Relaxed crystal structures

LaBiO2Cl2 (P4/nmm), relaxed in r2SCAN+D4:
{"group": "P4/nmm", "origin": 2, "cell": {"a": 4.01, "c": 14.199}, "sites": [["La", "2c", 0.25, 0.25, 0.1621], ["Bi", "2c", 0.25, 0.25, 0.6647], ["O", "4f", 0.75, 0.25, 0.2498], ["Cl", "2c", 0.25, 0.25, 0.9335], ["Cl", "2c", 0.25, 0.25, 0.4276]]}

YBiO2Cl2 (P21/m), relaxed in r2SCAN+D4:
{"group": "P2_1/m", "cell": {"a": 7.748, "b": 3.806, "c": 7.478, "beta": 89.97}, "sites": [["Bi", "2e", 0.1294, 0.25, 0.1614], ["Y", "2e", 0.6223, 0.25, 0.1618], ["O", "2e", 0.8782, 0.25, 0.9999], ["O", "2e", 0.3717, 0.25, 0.0046], ["Cl", "2e", 0.4007, 0.75, 0.3426], ["Cl", "2e", 0.8444, 0.75, 0.3474]]}

LaBi2O3Cl3 (P21/m), relaxed in r2SCAN+D4:
{"group": "P2_1/m", "cell": {"a": 11.845, "b": 3.968, "c": 7.27, "beta": 90.03}, "sites": [["La", "2e", 0.0826, 0.25, 0.1861], ["Bi", "2e", 0.4216, 0.25, 0.173], ["Bi", "2e", 0.7471, 0.25, 0.1556], ["O", "2e", 0.2596, 0.25, 1.0039], ["O", "2e", 0.5801, 0.25, -0.0068], ["O", "2e", 0.9108, 0.25, 0.0015], ["Cl", "2e", 0.2461, 0.75, 0.3562], ["Cl", "2e", 0.5829, 0.75, 0.3532], ["Cl", "2e", 0.92, 0.75, 0.3611]]}

Bi2O2ClF (P21/m), relaxed in r2SCAN+rVV10:
{"group": "P2_1/m", "cell": {"a": 7.582, "b": 3.772, "c": 7.14, "beta": 85.07}, "sites": [["Bi", "2e", 0.1186, 0.25, 0.1739], ["Bi", "2e", 0.5961, 0.25, 0.1864], ["O", "2e", 0.8723, 0.25, 0.0083], ["O", "2e", 0.3761, 0.25, -0.0076], ["F", "2e", 0.3633, 0.75, 0.2861], ["Cl", "2e", 0.8421, 0.75, 0.3764]]}

LaBiO2Br2 (P21/m), relaxed in r2SCAN+D4:
{"group": "P2_1/m", "cell": {"a": 8.008, "b": 4.025, "c": 8.072, "beta": 90.1}, "sites": [["Bi", "2e", 0.1262, 0.25, 0.1428], ["La", "2e", 0.6245, 0.25, 0.1633], ["O", "2e", 0.8843, 0.25, -0.0032], ["O", "2e", 0.3664, 0.25, 0.0009], ["Br", "2e", 0.3809, 0.75, 0.3461], ["Br", "2e", 0.8676, 0.75, 0.3474]]}

La2BiO3Br3 (P21/m), relaxed in r2SCAN+D4:
{"group": "P2_1/m", "cell": {"a": 12.115, "b": 4.062, "c": 7.917, "beta": 90}, "sites": [["Bi", "2e", 0.0834, 0.25, 0.1441], ["La", "2e", 0.4131, 0.25, 0.1521], ["La", "2e", 0.7531, 0.25, 0.1682], ["O", "2e", 0.2396, 0.25, -0.0049], ["O", "2e", 0.5868, 0.25, 0.0065], ["O", "2e", 0.9242, 0.25, 0.9959], ["Br", "2e", 0.2555, 0.75, 0.3508], ["Br", "2e", 0.5814, 0.75, 0.3489], ["Br", "2e", 0.9128, 0.75, 0.3532]]}

YBi2O3Cl3 (C2/m), relaxed in r2SCAN+D4:
{"group": "C2/m", "cell": {"a": 16.366, "b": 5.466, "c": 7.417, "beta": 90.34}, "sites": [["Y", "4i", 0.9179, 0, 0.1683], ["Bi", "4i", 0.2508, 0, 0.1645], ["Bi", "4i", 0.5827, 0, 0.1614], ["O", "4g", 0, 0.2519, 0], ["O", "8j", 0.1666, 0.2511, -0.0027], ["Cl", "4i", 0.0721, 0, 0.3475], ["Cl", "4i", 0.4162, 0, 0.3468], ["Cl", "4i", 0.7659, 0, 0.3519]]}

YBi2O3Cl3 (P21/m), relaxed in r2SCAN+D4:
{"group": "P2_1/m", "cell": {"a": 11.634, "b": 3.833, "c": 7.431, "beta": 90.13}, "sites": [["Y", "2e", 0.0813, 0.25, 0.1615], ["Bi", "2e", 0.4181, 0.25, 0.1703], ["Bi", "2e", 0.7533, 0.25, 0.1618], ["O", "2e", 0.2524, 0.25, 0.0036], ["O", "2e", 0.582, 0.25, -0.0019], ["O", "2e", 0.9153, 0.25, 0.003], ["Cl", "2e", 0.2311, 0.75, 0.3473], ["Cl", "2e", 0.5842, 0.75, 0.3532], ["Cl", "2e", 0.933, 0.75, 0.3439]]}

YBi2O3Cl3 (Pmmn), relaxed in r2SCAN+D4:
{"group": "Pmmn", "origin": 2, "cell": {"a": 3.837, "b": 11.647, "c": 7.407}, "sites": [["Y", "2a", 0.25, 0.25, 0.1736], ["Bi", "4e", 0.25, 0.587, 0.1613], ["O", "2b", 0.25, 0.75, 0.9978], ["O", "4e", 0.25, 0.0836, 0.0034], ["Cl", "2a", 0.25, 0.25, 0.6453], ["Cl", "4e", 0.25, 0.5992, 0.6546]]}

YBi2O3Cl3 (P21/m), relaxed in r2SCAN+D4:
{"group": "P2_1/m", "cell": {"a": 11.622, "b": 3.84, "c": 8.387, "beta": 117.66}, "sites": [["Y", "2e", 0.1354, 0.25, 0.1623], ["Bi", "2e", 0.4746, 0.25, 0.1697], ["Bi", "2e", 0.8072, 0.25, 0.1617], ["O", "2e", 0.2524, 0.25, 0.0022], ["O", "2e", 0.5822, 0.25, 0.9993], ["O", "2e", 0.9163, 0.25, 0.0022], ["Cl", "2e", 0.3507, 0.75, 0.3444], ["Cl", "2e", 0.6983, 0.75, 0.3515], ["Cl", "2e", 0.0486, 0.75, 0.3466]]}
